Relaxed point defects in MgLi2SnSe4 (Aem2)

Each is one defect in a periodic cell, named by the atoms that it adds and removes. Nearby atoms may have rearranged, and its site needn't be the most stable one. Unless it was free, the lattice is the bulk crystal's, which may come from another functional.

Se in place of one Mg atom (Li12Mg5Se25Sn6, charge -4), relaxed in r2SCAN+rVV10:
48
Lattice="8.4132 -4.2017 -5.7543 8.4132 -4.2017 5.7543 -8.4132 -8.4034 0" pbc="T T T"
Se 4.173 -6.383 -4.556
Se 8.518 -6.351 -4.607
Se 4.289 -10.531 -4.114
Se 0.647 -9.722 -3.217
Li 6.372 -6.394 -3.206
Sn 10.542 -6.464 -3.098
Sn 2.229 -6.225 -2.991
Sn 6.413 -10.613 -2.814
Sn -2.548 -10.607 -2.712
Li 2.693 -10.6 -2.29
Se 10.538 -8.517 -1.575
Se 2.089 -12.896 -1.481
Se 6.424 -8.378 -1.547
Se 2.117 -4.209 -1.451
Se -2.329 -7.862 -1.421
Se 6.22 -4.771 -1.413
Se 6.376 -12.686 -1.316
Se 2.282 -8.096 -1.259
Mg -0.157 -8.454 -0.441
Mg 8.303 -4.353 -0.158
Li 12.613 -8.381 -0.093
Mg 8.504 -8.289 -0.086
Mg -0.047 -4.359 -0.095
Li 4.156 -12.872 0.035
Li -4.307 -8.276 -0.008
Li 4.443 -8.341 0.017
Li -4.223 -4.422 0
Li 4.249 -4.342 0.016
Mg 8.493 -12.918 0.188
Se 7.707 -15.283 1.014
Se 4.057 -10.558 1.116
Se -0.015 -10.525 1.218
Se 8.497 -10.462 1.296
Se 4.234 -2.124 1.279
Se 0.063 -6.477 1.387
Se 12.202 -6.472 1.367
Se 4.145 -6.387 1.452
Se 8.385 -6.315 1.537
Li 6.182 -10.411 2.59
Li -2.146 -10.564 2.848
Sn 2.132 -10.628 2.775
Li 2.122 -6.464 2.871
Sn 6.172 -6.23 2.939
Li 10.452 -6.178 3.014
Se 6.245 -8.46 4.223
Se 2.081 -8.548 4.288
Se 6.345 -4.195 4.349
Se 1.938 -12.501 4.381

Se in place of one Mg atom (Li12Mg5Se25Sn6, charge +1, atomic moments summing to 0.7 μB), relaxed in r2SCAN+rVV10:
48
Lattice="8.4132 -4.2017 -5.7543 8.4132 -4.2017 5.7543 -8.4132 -8.4034 0" pbc="T T T"
Li 4.198 -8.404 -5.682
Se 4.16 -6.311 -4.356
Se 4.254 -10.49 -4.331
Se 8.396 -6.354 -4.164
Se 0.039 -10.401 -4.05
Sn 6.273 -10.522 -2.87
Sn 2.154 -6.302 -2.875
Sn -2.183 -10.484 -2.766
Li 2.278 -10.532 -2.764
Li 6.164 -6.273 -2.826
Sn 10.583 -6.342 -2.812
Se 2.163 -12.668 -1.359
Se 6.279 -12.6 -1.399
Se 2.098 -8.363 -1.407
Se 6.334 -8.438 -1.436
Se 10.693 -8.438 -1.372
Se 2.137 -4.226 -1.409
Se 6.233 -4.181 -1.353
Se -2.287 -8.381 -1.344
Mg 8.493 -8.494 -0.108
Mg -0.072 -8.323 -0.099
Mg 8.405 -4.209 -0.07
Mg 8.374 -12.637 0.04
Li 4.219 -8.405 -0.044
Mg 0.033 -4.185 0.013
Li 4.224 -12.585 0.072
Li 12.746 -8.382 0.132
Li 4.176 -4.232 0.087
Li -4.35 -8.407 0.152
Se 4.305 -14.673 1.407
Se -0.019 -10.458 1.374
Se 4.201 -10.464 1.377
Se 4.213 -6.362 1.389
Se 8.427 -6.369 1.365
Se 4.116 -2.128 1.389
Se 8.388 -10.502 1.488
Se 0.034 -6.306 1.488
Li -2.203 -10.323 2.74
Sn 2.14 -10.346 2.739
Sn 6.277 -6.523 2.741
Li 10.599 -6.516 2.725
Li 6.207 -10.515 2.917
Li 2.204 -6.333 2.929
Se 6.326 -4.232 4.03
Se 2.055 -12.624 4.078
Se 2.103 -8.452 4.393
Se 6.292 -8.418 4.391
Se -0.023 -12.384 5.29

Se in place of one Mg atom (Li12Mg5Se25Sn6, charge -1, atomic moments summing to 0.6 μB), loosely relaxed in r2SCAN+rVV10:
48
Lattice="8.4132 -4.2017 -5.7543 8.4132 -4.2017 5.7543 -8.4132 -8.4034 0" pbc="T T T"
Se -0.589 -10.964 -4.665
Se 4.185 -6.319 -4.461
Se 8.488 -6.25 -4.488
Se 4.351 -10.604 -4.345
Se 0.768 -9.599 -3.123
Li 6.334 -6.344 -3.068
Sn 6.426 -10.65 -2.962
Sn 10.504 -6.444 -3.002
Sn -2.513 -10.669 -2.944
Sn 2.227 -6.153 -2.937
Li 2.886 -10.655 -2.38
Se 10.549 -8.552 -1.558
Se 6.389 -8.497 -1.59
Se -2.428 -8.536 -1.527
Se 6.163 -4.316 -1.469
Se 2.113 -12.846 -1.418
Se 6.413 -12.639 -1.37
Se 2.116 -4.118 -1.449
Se 2.329 -8.096 -1.267
Mg -0.093 -8.571 -0.453
Mg 8.462 -8.427 -0.125
Li 12.632 -8.44 -0.115
Mg -0.04 -4.21 -0.067
Mg 8.337 -4.227 -0.148
Li 4.218 -12.779 -0.007
Li -4.497 -8.484 0.03
Li -4.231 -4.296 0.032
Mg 8.539 -12.739 0.148
Li 4.49 -8.491 0.08
Li 4.161 -4.246 0.071
Se 0.036 -6.472 1.217
Se 4.062 -10.63 1.287
Se -0.064 -10.496 1.29
Se 4.242 -6.391 1.348
Se 8.432 -10.464 1.448
Se 12.296 -6.434 1.355
Se 8.329 -6.33 1.361
Se 4.2 -2.149 1.41
Li 2.139 -6.451 2.735
Sn 2.055 -10.569 2.818
Li 6.128 -10.564 2.791
Li -2.151 -10.584 2.902
Sn 6.219 -6.314 2.875
Li 10.343 -6.16 2.933
Se 2.112 -8.479 4.283
Se 6.249 -8.453 4.273
Se 6.462 -4.292 4.349
Se 1.684 -12.498 4.397

Se in place of one Mg atom (Li12Mg5Se25Sn6, charge -3, atomic moments summing to 0.7 μB), loosely relaxed in r2SCAN+rVV10:
48
Lattice="8.4132 -4.2017 -5.7543 8.4132 -4.2017 5.7543 -8.4132 -8.4034 0" pbc="T T T"
Se 4.175 -6.328 -4.495
Se 8.524 -6.308 -4.55
Se 4.33 -10.568 -4.224
Se 0.72 -9.71 -3.198
Sn 10.534 -6.463 -3.052
Li 6.367 -6.325 -3.134
Sn 2.224 -6.191 -2.954
Sn -2.518 -10.608 -2.923
Sn 6.422 -10.627 -2.879
Li 2.785 -10.629 -2.332
Se 10.524 -8.552 -1.578
Se 6.42 -8.405 -1.571
Se -2.394 -8.253 -1.484
Se 6.202 -4.464 -1.457
Se 2.106 -12.889 -1.444
Se 2.11 -4.17 -1.445
Se 6.406 -12.658 -1.326
Se 2.312 -8.113 -1.277
Mg -0.114 -8.55 -0.476
Li 12.585 -8.389 -0.105
Mg 8.481 -8.342 -0.09
Mg -0.045 -4.286 -0.075
Mg 8.329 -4.289 -0.142
Li 4.188 -12.832 0.015
Li -4.406 -8.388 0.011
Li 4.478 -8.418 0.031
Li -4.232 -4.341 0.032
Li 4.207 -4.291 0.038
Mg 8.541 -12.846 0.183
Se 7.78 -15.25 0.957
Se 4.081 -10.588 1.195
Se -0.019 -10.515 1.268
Se 0.033 -6.491 1.276
Se 8.467 -10.461 1.372
Se 4.183 -6.399 1.386
Se 12.179 -6.436 1.376
Se 4.233 -2.145 1.357
Se 8.333 -6.314 1.475
Li 6.162 -10.496 2.706
Sn 2.121 -10.608 2.814
Li 2.115 -6.463 2.778
Li -2.141 -10.597 2.903
Sn 6.158 -6.259 2.927
Li 10.378 -6.146 3.023
Se 2.11 -8.495 4.277
Se 6.238 -8.46 4.26
Se 1.855 -12.469 4.412
Se 6.345 -4.268 4.386

Se in place of one Sn atom (Li12Mg6Se25Sn5, charge +1, atomic moments summing to 0.6 μB), loosely relaxed in r2SCAN+rVV10:
48
Lattice="8.4132 -4.2017 -5.7543 8.4132 -4.2017 5.7543 -8.4132 -8.4034 0" pbc="T T T"
Li 4.33 -8.39 -5.687
Se 4.093 -6.261 -4.452
Se 0.021 -10.559 -4.348
Se 4.322 -10.412 -4.273
Se 8.082 -6.419 -4.223
Sn -2.141 -10.49 -2.921
Li 2.186 -10.5 -2.933
Sn 2.112 -6.387 -2.945
Sn 10.241 -6.279 -2.88
Sn 6.312 -10.457 -2.789
Li 5.964 -6.341 -2.766
Se -1.977 -8.35 -1.569
Se 2.067 -12.605 -1.479
Se 2.186 -8.433 -1.454
Se 10.624 -8.348 -1.492
Se 2.048 -4.334 -1.477
Se 6.203 -12.581 -1.387
Se 6.236 -4.15 -1.445
Se 6.314 -8.42 -1.278
Se -5.944 -8.893 -0.772
Mg 8.412 -12.694 -0.123
Mg 0.063 -8.407 -0.06
Li 4.128 -4.229 -0.122
Mg 8.361 -4.179 -0.05
Mg 8.524 -8.375 -0.018
Li 12.701 -8.31 0.024
Mg -0.043 -4.277 -0.038
Li 4.109 -12.558 0.092
Li 4.171 -8.287 0.091
Li -3.738 -8.158 0.117
Mg 0.028 -0.147 0.064
Se 3.549 -1.939 0.927
Se 8.412 -10.562 1.334
Se 4.229 -14.654 1.413
Se -0.137 -10.488 1.369
Se 4.312 -6.172 1.403
Se 4.024 -10.404 1.502
Se 0.038 -6.332 1.512
Se 8.525 -6.261 1.481
Li 6.254 -10.459 2.781
Li -2.069 -10.455 2.916
Se 2.174 -10.454 2.922
Li 2.255 -6.326 2.868
Sn 6.335 -6.282 2.854
Li 10.675 -6.369 2.991
Se 2.242 -8.5 4.336
Se 6.292 -8.393 4.259
Se 6.401 -4.19 4.3

Li in place of one Se atom (Li13Mg6Se23Sn6, charge +3), loosely relaxed in r2SCAN+rVV10:
48
Lattice="8.4132 -4.2017 -5.7543 8.4132 -4.2017 5.7543 -8.4132 -8.4034 0" pbc="T T T"
Li 4.228 -8.464 -5.572
Mg 8.237 -4.26 -5.643
Se 4.221 -6.306 -4.377
Se -0.17 -10.491 -4.284
Se 8.287 -6.382 -4.248
Se 4.322 -10.465 -4.111
Li 1.933 -10.514 -3.019
Sn 6.531 -10.425 -2.951
Sn 10.481 -6.306 -2.954
Sn 2.269 -6.343 -2.851
Li 6.179 -6.311 -2.772
Sn -2.223 -10.462 -2.72
Se 2.113 -12.605 -1.452
Se 6.306 -12.515 -1.46
Li 4.089 -11.001 -1.478
Se 2.239 -8.514 -1.443
Se 2.224 -4.308 -1.357
Se 6.447 -8.468 -1.333
Se -2.074 -8.364 -1.283
Se 10.677 -8.216 -1.294
Se 6.268 -4.173 -1.325
Li 4.251 -13.907 -0.754
Li 4.325 -7.933 -0.208
Mg 0.027 -4.185 -0.117
Mg 0.14 -8.313 -0.046
Mg 8.424 -4.301 -0.01
Mg 8.294 -12.529 0.123
Mg 8.549 -8.317 0.094
Li -4.116 -8.248 0.187
Li 4.223 -4.234 0.173
Li 12.684 -8.266 0.341
Se 4.065 -2.038 1.322
Se 0.065 -10.492 1.386
Se 8.488 -10.449 1.545
Se 0.244 -6.238 1.456
Se 4.156 -14.464 1.622
Se 4.182 -6.305 1.558
Se 8.409 -6.255 1.625
Li -2.21 -10.454 2.692
Li 10.55 -6.356 3.042
Sn 6.212 -6.232 2.982
Li 6.513 -10.466 3.086
Li 2.24 -6.161 3.094
Sn 1.511 -10.54 3.396
Se 6.24 -4.063 4.338
Se 6.228 -8.347 4.397
Se 2.08 -8.41 4.475
Se 2.102 -12.61 4.583

Li in place of one Se atom (Li13Mg6Se23Sn6, charge -1), relaxed in r2SCAN+rVV10:
48
Lattice="8.4132 -4.2017 -5.7543 8.4132 -4.2017 5.7543 -8.4132 -8.4034 0" pbc="T T T"
Se 4.191 -10.532 -4.486
Se 0.016 -10.409 -4.27
Se 8.568 -6.254 -4.345
Se 3.944 -6.335 -4.105
Li 6.309 -6.182 -3.262
Sn 6.202 -10.52 -3.023
Sn 1.626 -6.745 -2.893
Sn -2.088 -10.575 -2.789
Li 2.268 -10.504 -2.793
Sn 10.602 -6.381 -2.761
Se 6.326 -8.265 -1.793
Se 6.129 -12.674 -1.67
Li 4.177 -6.692 -1.464
Se 2.182 -4.547 -1.358
Se 6.296 -4.328 -1.391
Se 2.134 -12.676 -1.333
Se 10.478 -8.48 -1.321
Se -1.975 -8.601 -1.198
Se 2.514 -8.684 -1.032
Mg 8.1 -12.465 -0.053
Mg 8.206 -8.486 -0.062
Li 4.318 -12.577 0.036
Mg 0.125 -4.241 0.027
Li 12.433 -12.479 0.136
Mg 0.254 -8.655 0.12
Li -4.218 -8.554 0.112
Mg 8.418 -4.292 0.083
Li 12.532 -8.474 0.247
Li 4.165 -4.331 0.214
Li 4.887 -8.945 0.346
Se 7.047 -10.413 1.081
Se 4.381 -6.613 1.449
Se 0.024 -6.398 1.439
Se 4.311 -14.636 1.489
Se 8.479 -6.445 1.546
Se 4.182 -2.244 1.501
Se 0.096 -10.683 1.628
Sn 2.529 -10.485 2.824
Li -2.123 -10.68 2.858
Li 2.2 -6.438 2.949
Sn 6.348 -6.379 3.004
Li 10.695 -6.489 3.091
Li 6.357 -10.572 3.384
Se 2.216 -12.634 4.341
Se 1.933 -8.451 4.471
Se 6.27 -4.294 4.472
Se 6.263 -8.364 4.59
Mg 0.13 -12.511 5.68

Li in place of one Sn atom (Li13Mg6Se24Sn5, charge -2, atomic moments summing to 0.6 μB), relaxed in r2SCAN+rVV10:
48
Lattice="8.4132 -4.2017 -5.7543 8.4132 -4.2017 5.7543 -8.4132 -8.4034 0" pbc="T T T"
Se 0.046 -10.52 -4.402
Se 4.271 -10.533 -4.383
Se 4.158 -6.349 -4.357
Se 8.41 -6.334 -4.213
Sn -2.115 -10.444 -2.967
Li 2.192 -10.519 -2.907
Sn 6.255 -10.504 -2.878
Sn 2.145 -6.37 -2.877
Li 6.197 -6.296 -2.889
Sn 10.573 -6.278 -2.79
Se -2.103 -8.389 -1.488
Se 2.132 -4.237 -1.488
Se 6.235 -4.146 -1.531
Se 2.11 -8.425 -1.387
Se 6.276 -8.398 -1.44
Se 10.535 -8.409 -1.394
Se 2.057 -12.586 -1.346
Se 6.258 -12.485 -1.29
Mg 8.634 -12.674 -0.288
Mg 0.149 -0.104 -0.094
Mg -0.139 -12.485 0.021
Li -4.26 -8.484 -0.006
Mg -0.048 -8.543 0.042
Mg 8.388 -8.438 -0.026
Mg 0.044 -4.183 -0.031
Li 4.213 -4.041 0.019
Li 4.21 -8.352 0.085
Li 12.601 -8.417 0.088
Li 4.098 -12.331 0.264
Se 4.29 -14.631 1.299
Se 4.307 -6.174 1.343
Se 8.447 -10.609 1.379
Se -0.004 -6.315 1.432
Se 8.395 -6.3 1.409
Se -0.152 -10.523 1.532
Se -4.204 -10.474 1.564
Se 4.051 -10.198 1.649
Li 6.21 -10.482 2.799
Li 1.945 -10.78 2.885
Li 2.243 -6.356 2.854
Sn 6.27 -6.285 2.883
Li 10.627 -6.253 2.856
Li -2.156 -10.489 3.01
Se 2.315 -8.494 4.094
Se 2.177 -12.744 4.342
Se 6.341 -8.381 4.323
Se 6.3 -4.281 4.432
Li 4.171 -8.434 5.707

Mg in place of one Se atom (Li12Mg7Se23Sn6, charge +2), relaxed in r2SCAN+rVV10:
48
Lattice="8.4132 -4.2017 -5.7543 8.4132 -4.2017 5.7543 -8.4132 -8.4034 0" pbc="T T T"
Se 4.202 -10.495 -4.366
Se -0.017 -10.51 -4.304
Se 8.383 -6.236 -4.317
Se 4.23 -6.404 -4.223
Sn 6.234 -10.519 -2.967
Sn -2.153 -10.512 -2.852
Li 2.103 -10.535 -2.938
Sn 2.161 -6.41 -2.855
Sn 10.461 -6.233 -2.856
Li 6.312 -6.295 -2.792
Se -2.123 -8.435 -1.37
Se 6.256 -4.182 -1.355
Se 2.162 -12.521 -1.258
Se 2.164 -8.528 -1.309
Se 10.462 -8.236 -1.286
Se 2.182 -4.37 -1.34
Se 6.117 -12.391 -1.173
Se 6.067 -8.7 -1.118
Li 4.275 -14.099 -0.957
Li 4.196 -7.135 -0.643
Mg 4.126 -10.704 -0.23
Mg 8.506 -12.683 -0.122
Li 12.56 -12.599 0
Li -4.258 -8.422 0.036
Mg 0.001 -4.197 -0.032
Mg -0.059 -12.521 0.089
Mg -0.015 -8.442 0.058
Mg 8.336 -8.372 0.112
Li 12.539 -8.422 0.341
Li 4.244 -4.039 0.254
Se 8.472 -10.597 1.447
Se 4.219 -14.544 1.482
Se 0.026 -6.269 1.534
Se 0.031 -10.467 1.58
Se 8.366 -6.26 1.558
Se 4.174 -6.196 1.576
Se -4.206 -10.358 1.671
Sn 2.513 -10.547 2.566
Li -2.026 -10.541 2.993
Li 10.587 -6.331 2.992
Sn 6.22 -6.23 2.979
Li 6.548 -10.519 3.085
Li 2.176 -6.267 3.089
Se 2.186 -12.532 4.246
Se 2.173 -8.526 4.214
Se 6.265 -8.369 4.364
Se 6.187 -4.192 4.508
Mg 0.071 -12.526 5.603

Mg in place of one Se atom (Li12Mg7Se23Sn6, charge +4), loosely relaxed in r2SCAN+rVV10:
48
Lattice="8.4132 -4.2017 -5.7543 8.4132 -4.2017 5.7543 -8.4132 -8.4034 0" pbc="T T T"
Se 3.971 -5.939 -4.484
Se 4.211 -10.27 -4.403
Se -0.269 -10.323 -4.244
Li 2.089 -10.531 -3.06
Li 5.987 -6.215 -2.992
Sn 10.686 -6.237 -2.985
Sn 2.11 -6.61 -2.946
Sn 6.142 -10.412 -2.831
Sn -2.219 -10.384 -2.562
Se 2.167 -12.566 -1.583
Se 6.029 -12.558 -1.452
Se 6.279 -8.237 -1.534
Se 2.147 -8.595 -1.444
Se 10.546 -8.174 -1.383
Se 6.396 -4.226 -1.409
Se -2.105 -8.211 -1.317
Se 2.135 -4.69 -1.212
Mg 2.692 -2.19 -1.045
Mg 8.151 -12.505 -0.124
Li 4.286 -8.338 -0.055
Mg 8.326 -8.237 -0.082
Mg 0.046 -8.284 -0.016
Li 12.608 -7.894 0.036
Mg -0.073 -4.401 0.041
Mg 8.56 -4.288 -0.028
Li 12.672 -12.333 0.089
Li 4.381 -4.584 0.122
Li 3.979 -12.722 0.169
Mg 16.234 -8.23 0.246
Li -3.665 -8.269 0.566
Se 0.568 -1.97 0.773
Se 4.241 -2.2 1.128
Se 4.301 -10.517 1.296
Se 0.118 -10.484 1.418
Se 8.39 -10.422 1.398
Se 4.174 -6.494 1.608
Se 0.017 -6.335 1.697
Se 8.506 -6.29 1.652
Li 10.633 -7.955 2.079
Se 3.807 -14.4 2.268
Sn 2.308 -9.872 2.505
Li -2.082 -10.389 2.768
Li 6.273 -10.381 2.888
Sn 6.26 -6.35 2.962
Li 2.211 -6.215 3.178
Se 6.161 -4.09 4.198
Se 6.251 -8.393 4.439
Se 2.08 -8.523 4.544

Mg in place of one Se atom (Li12Mg7Se23Sn6, charge +1, atomic moments summing to 0.6 μB), loosely relaxed in r2SCAN+rVV10:
48
Lattice="8.4132 -4.2017 -5.7543 8.4132 -4.2017 5.7543 -8.4132 -8.4034 0" pbc="T T T"
Se 4.224 -10.487 -4.433
Se -0.002 -10.475 -4.318
Se 8.332 -6.255 -4.287
Se 4.135 -6.35 -4.186
Li 2.139 -10.568 -2.963
Sn 6.25 -10.459 -3.024
Sn 10.434 -6.303 -2.866
Sn -2.121 -10.492 -2.845
Li 6.225 -6.283 -2.811
Sn 2.047 -6.421 -2.746
Se 6.262 -4.158 -1.359
Se 2.1 -12.595 -1.334
Se 6.205 -8.541 -1.311
Se -2.02 -8.443 -1.331
Se 10.522 -8.292 -1.29
Se 2.176 -4.19 -1.347
Se 6.051 -12.318 -1.211
Se 2.372 -8.865 -1.084
Li 4.254 -14.095 -1.005
Li 4.213 -7.272 -0.609
Mg 4.018 -10.713 -0.253
Mg 8.426 -12.601 -0.104
Mg 0.016 -4.171 -0.065
Li 12.518 -12.512 0.037
Li -4.195 -8.457 0.049
Mg -0.058 -12.511 0.091
Mg 0.12 -8.56 0.092
Mg 8.366 -8.363 0.062
Li 4.202 -4.018 0.207
Li 12.567 -8.408 0.366
Se 8.331 -10.522 1.388
Se 4.259 -14.499 1.463
Se 0.056 -6.295 1.462
Se 8.373 -6.255 1.526
Se 4.186 -6.176 1.542
Se 0.031 -10.53 1.672
Se -4.212 -10.384 1.693
Sn 2.522 -10.561 2.669
Li -2.04 -10.539 3.006
Li 10.602 -6.282 2.958
Sn 6.231 -6.234 2.958
Li 6.498 -10.515 3.084
Li 2.174 -6.286 3.06
Se 2.204 -12.57 4.329
Se 2.116 -8.502 4.263
Se 6.237 -8.355 4.372
Se 6.214 -4.194 4.501
Mg 0.076 -12.543 5.649

Sn in place of one Se atom (Li12Mg6Se23Sn7, charge -2), relaxed in r2SCAN+rVV10:
48
Lattice="8.4132 -4.2017 -5.7543 8.4132 -4.2017 5.7543 -8.4132 -8.4034 0" pbc="T T T"
Li 4.182 -8.372 -5.665
Se 8.134 -6.376 -4.54
Se 4.222 -10.518 -4.312
Se 3.938 -6.362 -4.281
Se 0.143 -10.511 -4.215
Li 6.091 -6.201 -3.098
Sn 6.304 -10.49 -2.951
Sn -2.014 -10.559 -2.784
Sn 10.27 -6.017 -2.831
Sn 1.867 -6.567 -2.718
Li 2.331 -10.522 -2.59
Se 6.51 -8.319 -1.672
Se 6.475 -12.631 -1.578
Se -1.999 -8.381 -1.469
Se 10.631 -8.331 -1.511
Se 2.112 -4.224 -1.48
Se 6.423 -4.242 -1.358
Se 2.501 -12.301 -0.744
Se 2.494 -8.751 -0.74
Li 4.628 -13.19 -0.151
Li 4.662 -7.86 -0.209
Mg -0.034 -4.208 -0.208
Mg 8.561 -8.382 -0.146
Mg 8.469 -12.566 -0.001
Li -4.179 -8.408 0.014
Li 4.143 -4.085 0.032
Mg 0.118 -12.551 0.097
Mg 0.084 -8.523 0.053
Li 12.535 -8.532 0.109
Sn 3.861 -10.528 0.782
Se 8.208 -10.414 1.248
Se 0.016 -6.304 1.355
Se 3.951 -2.028 1.362
Se 8.422 -6.319 1.48
Se 4.261 -6.19 1.457
Se -0.343 -10.532 1.575
Se 12.772 -6.429 1.561
Li 6.235 -10.527 2.685
Li -2.519 -10.572 2.821
Sn 1.962 -10.495 2.83
Li 2.154 -6.255 2.914
Sn 6.264 -6.27 2.917
Li 10.603 -6.303 2.956
Se 6.176 -8.468 4.209
Se 2.091 -12.561 4.345
Se 2.121 -8.423 4.328
Se 6.232 -4.184 4.366
Mg 8.392 -4.227 5.719

Sn in place of one Li atom (Li11Mg6Se24Sn7, charge +3), loosely relaxed in r2SCAN+rVV10:
48
Lattice="8.4132 -4.2017 -5.7543 8.4132 -4.2017 5.7543 -8.4132 -8.4034 0" pbc="T T T"
Mg 8.356 -4.19 -5.721
Se 4.144 -6.35 -4.373
Se -0.018 -10.477 -4.269
Se 4.255 -10.456 -4.34
Se 8.393 -6.31 -4.297
Sn -2.211 -10.665 -2.946
Sn 2.143 -6.32 -2.899
Li 6.166 -6.316 -2.892
Li 2.088 -10.493 -2.839
Sn 6.395 -10.524 -2.79
Sn 10.435 -6.29 -2.78
Se -2.131 -8.414 -1.453
Se 2.167 -12.58 -1.435
Se 6.233 -12.627 -1.428
Se 2.115 -8.405 -1.446
Se 6.259 -8.425 -1.435
Se 10.569 -8.385 -1.412
Se 2.13 -4.247 -1.433
Se 6.296 -4.212 -1.383
Li 4.187 -4.272 -0.066
Mg 0.004 -4.201 -0.073
Mg 0.043 -12.616 -0.03
Mg 8.364 -12.591 -0.035
Mg 0.075 -8.419 0.027
Mg 8.404 -8.403 -0.027
Li 4.175 -8.337 0.039
Li 4.199 -12.591 0.07
Sn -4.203 -8.413 0.079
Li 12.652 -8.441 0.052
Se 4.216 -14.709 1.364
Se 4.207 -10.472 1.356
Se 0.028 -6.3 1.447
Se 4.27 -6.248 1.396
Se 4.172 -2.157 1.439
Se 0.023 -10.53 1.492
Se 8.381 -10.512 1.462
Se 8.441 -6.297 1.461
Li 6.218 -10.357 2.829
Sn 2.225 -10.345 2.803
Li 10.6 -6.446 2.825
Li -2.08 -10.519 2.937
Li 2.237 -6.275 2.865
Sn 6.274 -6.288 2.865
Se 2.145 -12.587 4.306
Se 6.288 -8.36 4.331
Se 6.309 -4.208 4.325
Se 2.109 -8.386 4.361
Li 4.217 -8.324 5.676

Mg in place of one Li atom (Li23Mg13Se48Sn12, charge +1), relaxed in r2SCAN+rVV10:
96
Lattice="0 12.605 -5.7543 8.4132 0 11.5087 8.4132 0 -11.5087" pbc="T T T"
Se 8.395 10.497 -15.817
Se 10.553 12.596 -12.927
Mg 8.409 8.394 -11.551
Mg 8.395 4.204 -11.544
Se 4.241 10.509 -10.125
Se 12.666 10.503 -10.129
Se 8.427 2.102 -10.042
Se 8.399 6.304 -10.043
Se 8.43 10.508 -10.043
Sn 6.249 10.449 -8.665
Sn 6.245 2.102 -8.626
Li 10.583 2.118 -8.603
Li 6.197 6.291 -8.63
Sn 10.571 6.307 -8.629
Li 10.635 10.504 -8.628
Se 6.283 0.013 -7.183
Se 6.279 4.18 -7.171
Se 10.556 4.225 -7.174
Se 6.279 8.415 -7.164
Se 10.55 8.393 -7.179
Se 6.307 12.578 -7.199
Se 14.691 12.587 -7.184
Mg 8.403 0.013 -5.793
Mg 8.417 4.2 -5.798
Mg 8.429 8.398 -5.79
Mg 8.454 12.589 -5.774
Li 4.208 -0.001 -5.719
Li 12.62 0 -5.691
Li 4.207 4.206 -5.705
Li 12.613 4.202 -5.693
Li 4.196 8.373 -5.728
Li 12.614 8.405 -5.699
Mg 4.207 12.603 -5.702
Li 12.619 12.602 -5.707
Se 4.173 2.094 -4.368
Se 12.574 2.099 -4.372
Se 4.256 6.304 -4.36
Se 12.673 6.303 -4.373
Se 12.567 10.505 -4.37
Se 8.409 2.101 -4.289
Se 8.431 6.298 -4.29
Se 4.161 10.471 -4.329
Se 8.399 10.499 -4.288
Li 6.219 2.132 -2.894
Sn 10.582 2.108 -2.876
Li 14.606 2.102 -2.873
Sn 2.165 2.154 -2.911
Li 2.212 6.303 -2.878
Sn 6.259 6.301 -2.88
Li 10.635 6.3 -2.878
Sn 14.661 6.303 -2.873
Sn 10.581 10.497 -2.871
Li 14.602 10.499 -2.877
Sn 2.105 10.51 -2.85
Li 6.243 10.488 -2.846
Se 2.108 0.023 -1.447
Se 10.55 0.017 -1.432
Se 2.135 4.186 -1.406
Se 6.286 4.214 -1.425
Se 10.56 4.186 -1.419
Se 14.689 4.216 -1.426
Se 2.147 8.425 -1.423
Se 6.274 8.378 -1.416
Se 10.549 8.415 -1.422
Se 14.692 8.39 -1.42
Se 10.545 12.585 -1.424
Mg 8.424 4.219 -0.052
Mg 16.789 0.011 -0.02
Li 4.22 4.228 0.024
Mg 8.416 8.397 -0.04
Li 12.617 8.396 0.047
Mg 8.422 12.587 -0.039
Li 12.626 4.201 0.055
Li 4.213 8.398 0.063
Se 4.254 2.131 1.424
Se 8.434 2.102 1.448
Se 12.671 2.096 1.383
Se 4.155 6.294 1.39
Se 12.571 6.303 1.39
Se 8.4 6.3 1.47
Se 8.421 10.499 1.467
Sn 6.31 2.096 2.904
Li 10.637 2.096 2.879
Li 6.197 6.31 2.876
Sn 10.576 6.293 2.877
Sn 6.245 10.498 2.877
Li 10.609 10.461 2.859
Se 6.273 0.011 4.334
Se 6.268 4.184 4.332
Se 10.547 4.21 4.333
Se 6.267 8.419 4.335
Se 10.543 8.381 4.332
Mg 8.416 4.211 5.714
Mg 8.405 8.379 5.701
Se 8.398 2.092 7.217
Se 8.427 6.299 7.225
